Relaxed structures: F-43m CdS(111)A on R-3c Cr2O3(0001)

4 cells of CdS(111)A on 3 of Cr2O3(0001), with [01-1] along [10-10]; the film is strained by +3.3% and +3.3% in the plane and −3.0% along its normal. The learned potential PET-MAD placed the film on the substrate, for up to three pairs of terminations. DFT then relaxed up to 6 Å on each side of the interface, with the rest of the substrate held and the rest of the film rigid, and the same atoms of each slab alone.

The interface (28 Cd, 48 Cr, 72 O and 28 S atoms), relaxed in r2SCAN+rVV10:
176
Lattice="0 8.5616 0 -7.4145 -4.2808 0 0 0 53.76" pbc="T T F"
Cr -2.473 -1.426 7.021
Cr -4.945 2.854 7.021
Cr -0.002 2.854 7.021
O -5.656 -1.366 7.179
O -3.406 0.067 7.181
O -5.771 1.299 7.18
O -0.827 1.299 7.18
O -3.185 2.915 7.179
O -5.878 4.348 7.181
O -0.935 4.348 7.181
O -3.299 5.579 7.18
O -0.713 7.196 7.179
Cr -4.944 -2.854 8.089
Cr -2.472 1.427 8.089
Cr -0.001 5.707 8.089
Cr -4.944 0 8.437
Cr -0.001 0 8.437
Cr -2.472 4.281 8.437
O -6.471 -2.86 9.438
O -4.184 -1.527 9.437
O -6.646 0.105 9.436
O -1.703 0.105 9.436
O -3.999 1.421 9.438
O -6.655 2.754 9.437
O -1.712 2.754 9.437
O -4.175 4.386 9.436
O -1.528 5.701 9.438
Cr -2.472 -1.427 10.289
Cr -4.944 2.854 10.289
Cr -0.001 2.854 10.289
Cr -4.943 -2.853 10.866
Cr -2.472 1.427 10.866
Cr 0 5.708 10.866
O -5.894 -1.427 11.707
O -3.232 -0.11 11.707
O -5.703 1.537 11.707
O -0.76 1.537 11.707
O -3.422 2.854 11.707
O -5.703 4.171 11.707
O -0.76 4.171 11.707
O -3.232 5.818 11.707
O -0.951 7.135 11.707
Cr -4.943 0 12.655
Cr 0 0 12.655
Cr -2.471 4.281 12.655
Cr -2.471 -1.427 13.03
Cr -4.943 2.854 13.03
Cr 0 2.854 13.03
O -6.654 -2.964 13.978
O -4.183 -1.317 13.978
O -6.463 0 13.978
O -1.52 0 13.978
O -4.183 1.317 13.978
O -6.654 2.964 13.978
O -1.711 2.964 13.978
O -3.992 4.281 13.978
O -1.711 5.598 13.978
Cr -4.943 -2.854 14.926
Cr -2.471 1.427 14.926
Cr 0 5.708 14.926
Cr -4.943 0 15.3
Cr 0 0 15.3
Cr -2.471 4.281 15.3
O -5.703 -1.537 16.249
O -3.232 0.11 16.249
O -5.894 1.427 16.249
O -0.951 1.427 16.249
O -3.232 2.744 16.249
O -5.703 4.391 16.249
O -0.76 4.391 16.249
O -3.422 5.708 16.249
O -0.76 7.024 16.249
Cr -2.471 -1.427 17.197
Cr -4.943 2.854 17.197
Cr 0 2.854 17.197
Cr -4.943 -2.854 17.571
Cr -2.471 1.427 17.571
Cr 0 5.708 17.571
O -6.654 -2.744 18.52
O -3.992 -1.427 18.52
O -6.654 -0.11 18.52
O -1.711 -0.11 18.52
O -4.183 1.537 18.52
O -6.463 2.854 18.52
O -1.52 2.854 18.52
O -4.183 4.171 18.52
O -1.711 5.818 18.52
Cr -4.942 0.003 19.454
Cr -7.408 4.281 19.46
Cr -2.473 4.281 19.469
Cr -7.413 -1.425 19.832
Cr -2.465 -1.422 19.833
Cr -4.939 2.854 19.838
O -3.395 0.027 20.744
O -5.699 -1.364 20.753
O -5.738 1.328 20.774
O -0.758 1.333 20.785
O -3.221 2.962 20.808
O -5.865 4.286 20.776
O -0.938 4.302 20.799
O -3.243 5.611 20.784
O -0.746 7.224 20.767
Cr -2.446 1.411 21.812
Cr -4.933 5.7 21.809
Cr -0.015 5.72 21.819
Cr -4.941 -0.036 21.997
Cr -7.408 4.271 22.038
Cr -2.463 4.325 22.063
O -1.662 0.04 22.936
O -6.5 -2.877 23.049
O -4.196 -1.491 22.98
O -6.591 0.108 23.002
O -3.969 1.263 23
O -6.608 2.789 23.042
O -1.745 2.835 23.122
O -4.157 4.352 23.06
O -1.575 5.738 23.139
Cr -4.816 2.717 23.537
Cr -7.402 -1.373 23.65
Cr -2.555 -1.333 23.758
Cd -7.294 1.949 25.132
Cd -5.659 5.165 25.243
Cd -2.492 3.869 25.309
S -3.488 6.203 25.823
S -0.501 -0.012 25.854
S -4.522 2.486 25.875
S -0.061 3.879 25.909
Cd -3.836 2.098 28.34
Cd -0.029 8.461 28.321
Cd -3.612 6.37 28.363
Cd -0.013 4.069 28.487
S -4.941 -0.105 29.072
S -1.367 2.004 29.092
S -4.986 4.294 29.095
S -1.17 6.276 29.103
Cd -4.983 -0.086 31.636
Cd -1.276 2.054 31.636
Cd -4.983 4.194 31.636
Cd -1.276 6.335 31.636
S -6.219 -2.226 32.364
S -2.511 -0.085 32.364
S -6.219 2.055 32.364
S -2.511 4.195 32.364
Cd -6.219 -2.227 34.918
Cd -2.512 -0.086 34.918
Cd -6.219 2.054 34.918
Cd -2.512 4.194 34.918
S -3.747 2.055 35.646
S -0.04 4.195 35.646
S -3.747 6.336 35.646
S -0.04 8.476 35.646
Cd -3.747 2.054 38.199
Cd -0.04 4.194 38.199
Cd -3.747 6.335 38.199
Cd -0.04 8.475 38.199
S -4.983 -0.085 38.927
S -1.276 2.055 38.927
S -4.983 4.195 38.927
S -1.276 6.336 38.927
Cd -4.983 -0.086 41.481
Cd -1.276 2.054 41.481
Cd -4.983 4.194 41.481
Cd -1.276 6.335 41.481
S -2.511 -0.086 41.737
S -6.219 -2.227 42.311
S -6.217 2.054 42.314
S -2.513 4.194 42.314
Cd -2.526 -0.065 44.123
Cd -6.296 -2.122 44.925
Cd -6.291 1.936 44.926
Cd -2.385 4.188 44.926
S -3.663 -2.074 45.517
S -0.235 -0.093 45.524
S -3.656 1.885 45.538
S -0.044 4.19 45.821
Cd -2.519 -0.117 46.805

The strained slab of F-43m CdS(111)A alone (28 Cd and 28 S atoms), relaxed in r2SCAN+rVV10:
56
Lattice="0 8.5616 0 -7.4145 -4.2808 0 0 0 34.56" pbc="T T F"
Cd -6.103 -2.357 6.74
Cd -6.11 2.194 6.739
Cd -2.62 4.202 6.742
S -3.653 1.961 6.803
S 0.001 4.198 6.835
S -3.649 6.444 6.809
S -0.126 8.482 6.806
Cd -3.696 2.03 9.336
Cd -3.699 6.361 9.342
Cd -0.03 8.479 9.34
Cd -0.004 4.198 9.422
S -4.951 -0.083 10.118
S -1.238 2.06 10.117
S -4.947 4.196 10.102
S -1.239 6.337 10.118
Cd -4.95 -0.082 12.652
Cd -1.243 2.059 12.652
Cd -4.95 4.199 12.652
Cd -1.243 6.339 12.652
S -6.186 -2.221 13.38
S -2.478 -0.081 13.38
S -6.186 2.06 13.38
S -2.478 4.2 13.38
Cd -6.186 -2.222 15.934
Cd -2.478 -0.082 15.934
Cd -6.186 2.059 15.934
Cd -2.478 4.199 15.934
S -3.714 2.06 16.662
S -0.007 4.2 16.662
S -3.714 6.34 16.662
S -0.007 8.481 16.662
Cd -3.714 2.059 19.215
Cd -0.007 4.199 19.215
Cd -3.714 6.339 19.215
Cd -0.007 8.48 19.215
S -4.95 -0.081 19.944
S -1.243 2.06 19.944
S -4.95 4.2 19.944
S -1.243 6.34 19.944
Cd -4.95 -0.082 22.497
Cd -1.243 2.059 22.497
Cd -4.95 4.199 22.497
Cd -1.243 6.339 22.497
S -2.478 -0.082 22.754
S -6.186 -2.223 23.327
S -6.184 2.059 23.33
S -2.479 4.198 23.331
Cd -2.493 -0.06 25.139
Cd -6.263 -2.117 25.941
Cd -6.258 1.941 25.942
Cd -2.352 4.193 25.943
S -3.63 -2.069 26.533
S -0.202 -0.088 26.541
S -3.623 1.889 26.554
S -0.011 4.195 26.838
Cd -2.485 -0.113 27.821

The interface (28 Cd, 48 Cr, 72 O and 28 S atoms), relaxed in r2SCAN+rVV10:
176
Lattice="0 8.5616 0 -7.4145 -4.2808 0 0 0 53.76" pbc="T T F"
Cr -2.473 -1.426 6.776
Cr -4.945 2.854 6.776
Cr -0.002 2.854 6.776
O -5.656 -1.366 6.934
O -3.406 0.067 6.935
O -5.771 1.299 6.934
O -0.827 1.299 6.934
O -3.185 2.915 6.934
O -5.878 4.348 6.935
O -0.935 4.348 6.935
O -3.299 5.579 6.934
O -0.713 7.196 6.934
Cr -4.944 -2.854 7.843
Cr -2.472 1.427 7.843
Cr -0.001 5.707 7.843
Cr -4.944 0 8.191
Cr -0.001 0 8.191
Cr -2.472 4.281 8.191
O -6.471 -2.86 9.192
O -4.184 -1.527 9.191
O -6.646 0.105 9.191
O -1.703 0.105 9.191
O -3.999 1.421 9.192
O -6.655 2.754 9.191
O -1.712 2.754 9.191
O -4.175 4.386 9.191
O -1.528 5.701 9.192
Cr -2.472 -1.427 10.043
Cr -4.944 2.854 10.043
Cr -0.001 2.854 10.043
Cr -4.943 -2.853 10.621
Cr -2.472 1.427 10.621
Cr 0 5.708 10.621
O -5.894 -1.427 11.461
O -3.232 -0.11 11.461
O -5.703 1.537 11.461
O -0.76 1.537 11.461
O -3.422 2.854 11.461
O -5.703 4.171 11.461
O -0.76 4.171 11.461
O -3.232 5.818 11.461
O -0.951 7.135 11.461
Cr -4.943 0 12.41
Cr 0 0 12.41
Cr -2.471 4.281 12.41
Cr -2.471 -1.427 12.784
Cr -4.943 2.854 12.784
Cr 0 2.854 12.784
O -6.654 -2.964 13.732
O -4.183 -1.317 13.732
O -6.463 0 13.732
O -1.52 0 13.732
O -4.183 1.317 13.732
O -6.654 2.964 13.732
O -1.711 2.964 13.732
O -3.992 4.281 13.732
O -1.711 5.598 13.732
Cr -4.943 -2.854 14.681
Cr -2.471 1.427 14.681
Cr 0 5.708 14.681
Cr -4.943 0 15.055
Cr 0 0 15.055
Cr -2.471 4.281 15.055
O -5.703 -1.537 16.003
O -3.232 0.11 16.003
O -5.894 1.427 16.003
O -0.951 1.427 16.003
O -3.232 2.744 16.003
O -5.703 4.391 16.003
O -0.76 4.391 16.003
O -3.422 5.708 16.003
O -0.76 7.024 16.003
Cr -2.471 -1.427 16.951
Cr -4.943 2.854 16.951
Cr 0 2.854 16.951
Cr -4.943 -2.854 17.326
Cr -2.471 1.427 17.326
Cr 0 5.708 17.326
O -6.654 -2.744 18.274
O -3.992 -1.427 18.274
O -6.654 -0.11 18.274
O -1.711 -0.11 18.274
O -4.183 1.537 18.274
O -6.463 2.854 18.274
O -1.52 2.854 18.274
O -4.183 4.171 18.274
O -1.711 5.818 18.274
Cr -4.944 0.002 19.218
Cr -7.412 4.281 19.217
Cr -2.472 4.279 19.218
Cr -2.471 -1.427 19.583
Cr -4.942 2.854 19.589
Cr 0 2.854 19.584
O -5.695 -1.344 20.534
O -3.4 0.011 20.531
O -5.723 1.329 20.538
O -0.788 1.323 20.531
O -3.23 2.94 20.537
O -5.873 4.294 20.537
O -0.929 4.304 20.532
O -3.253 5.611 20.531
O -0.761 7.219 20.529
Cr -2.479 1.411 21.575
Cr -4.925 5.707 21.577
Cr -0.007 5.724 21.577
Cr -4.926 -0.002 21.795
Cr -2.475 4.297 21.792
Cr -0.011 8.548 21.792
O -6.511 -2.89 22.737
O -6.597 0.091 22.745
O -1.712 2.803 22.733
O -4.184 -1.478 22.806
O -1.659 0.081 22.805
O -4.035 1.391 22.808
O -6.661 2.803 22.806
O -4.126 4.369 22.809
O -1.57 5.678 22.805
Cr -7.411 -1.426 23.142
Cr -4.941 2.854 23.296
Cr -2.471 -1.427 23.364
S -0.026 2.822 25.276
Cd -5.087 -1.474 26.479
Cd -1.228 0.788 26.504
Cd -1.19 4.876 26.469
S -2.504 7.099 26.769
Cd -4.976 2.816 27.076
S -6.176 0.713 27.373
S -2.55 2.84 27.365
S -6.197 4.912 27.367
Cd -2.5 7.109 29.642
Cd -6.209 0.686 29.92
Cd -2.498 2.828 29.915
Cd -6.208 4.97 29.916
S -3.735 0.689 30.535
S -0.028 2.829 30.535
S -3.735 4.969 30.535
S -0.028 7.11 30.535
Cd -3.736 0.688 33.089
Cd -0.028 2.828 33.089
Cd -3.736 4.968 33.089
Cd -0.028 7.109 33.089
S -4.971 -1.452 33.817
S -1.264 0.689 33.817
S -4.971 2.829 33.817
S -1.264 4.969 33.817
Cd -4.971 -1.453 36.37
Cd -1.264 0.688 36.37
Cd -4.971 2.828 36.37
Cd -1.264 4.968 36.37
S -6.207 0.689 37.099
S -2.5 2.829 37.099
S -6.207 4.969 37.099
S -2.5 7.11 37.099
Cd -6.207 0.688 39.652
Cd -2.5 2.828 39.652
Cd -6.207 4.968 39.652
Cd -2.5 7.109 39.652
S -3.735 0.689 40.38
S -0.028 2.829 40.38
S -3.735 4.969 40.38
S -0.028 7.11 40.38
Cd -3.747 0.66 42.938
Cd -0.009 2.817 42.938
Cd -3.747 4.975 42.938
Cd -0.03 7.098 42.901
S -4.973 -1.463 43.625
S -1.271 0.689 43.662
S -4.961 2.818 43.659
S -1.272 4.948 43.662
Cd -4.973 -1.467 46.2
Cd -1.009 0.236 46.154
Cd -5.483 2.81 46.151
Cd -1.013 5.396 46.153
S -6.182 -3.567 47.047
S -2.548 -1.463 47.049
S -6.188 0.628 47.055

The strained slab of F-43m CdS(111)A alone (28 Cd and 28 S atoms), relaxed in r2SCAN+rVV10:
56
Lattice="0 8.5616 0 -7.4145 -4.2808 0 0 0 35.84" pbc="T T F"
S -0.033 2.825 6.829
Cd -5.263 -1.455 8.264
Cd -1.125 0.933 8.261
Cd -1.125 4.717 8.263
S -2.502 7.11 8.774
Cd -4.976 2.825 9.184
S -6.19 0.724 9.323
S -2.55 2.827 9.319
S -6.187 4.928 9.319
Cd -2.508 7.101 11.41
Cd -6.216 0.68 11.845
Cd -2.506 2.822 11.842
Cd -6.216 4.964 11.842
S -3.742 0.683 12.468
S -0.035 2.823 12.468
S -3.742 4.964 12.468
S -0.035 7.104 12.468
Cd -3.743 0.682 15.022
Cd -0.035 2.822 15.022
Cd -3.743 4.963 15.022
Cd -0.035 7.103 15.022
S -4.978 -1.457 15.75
S -1.271 0.683 15.75
S -4.978 2.823 15.75
S -1.271 4.964 15.75
Cd -4.978 -1.458 18.303
Cd -1.271 0.682 18.303
Cd -4.978 2.822 18.303
Cd -1.271 4.963 18.303
S -6.214 0.683 19.032
S -2.507 2.823 19.032
S -6.214 4.964 19.032
S -2.507 7.104 19.032
Cd -6.214 0.682 21.585
Cd -2.507 2.822 21.585
Cd -6.214 4.963 21.585
Cd -2.507 7.103 21.585
S -3.742 0.683 22.313
S -0.035 2.823 22.313
S -3.742 4.964 22.313
S -0.035 7.104 22.313
Cd -0.037 7.092 24.834
Cd -3.754 0.654 24.871
Cd -0.017 2.812 24.87
Cd -3.754 4.97 24.871
S -4.98 -1.468 25.558
S -1.278 0.683 25.595
S -4.968 2.813 25.592
S -1.279 4.942 25.595
Cd -4.98 -1.472 28.133
Cd -1.016 0.23 28.087
Cd -5.49 2.804 28.084
Cd -1.02 5.391 28.086
S -6.189 -3.573 28.98
S -2.555 -1.469 28.982
S -6.195 0.623 28.988
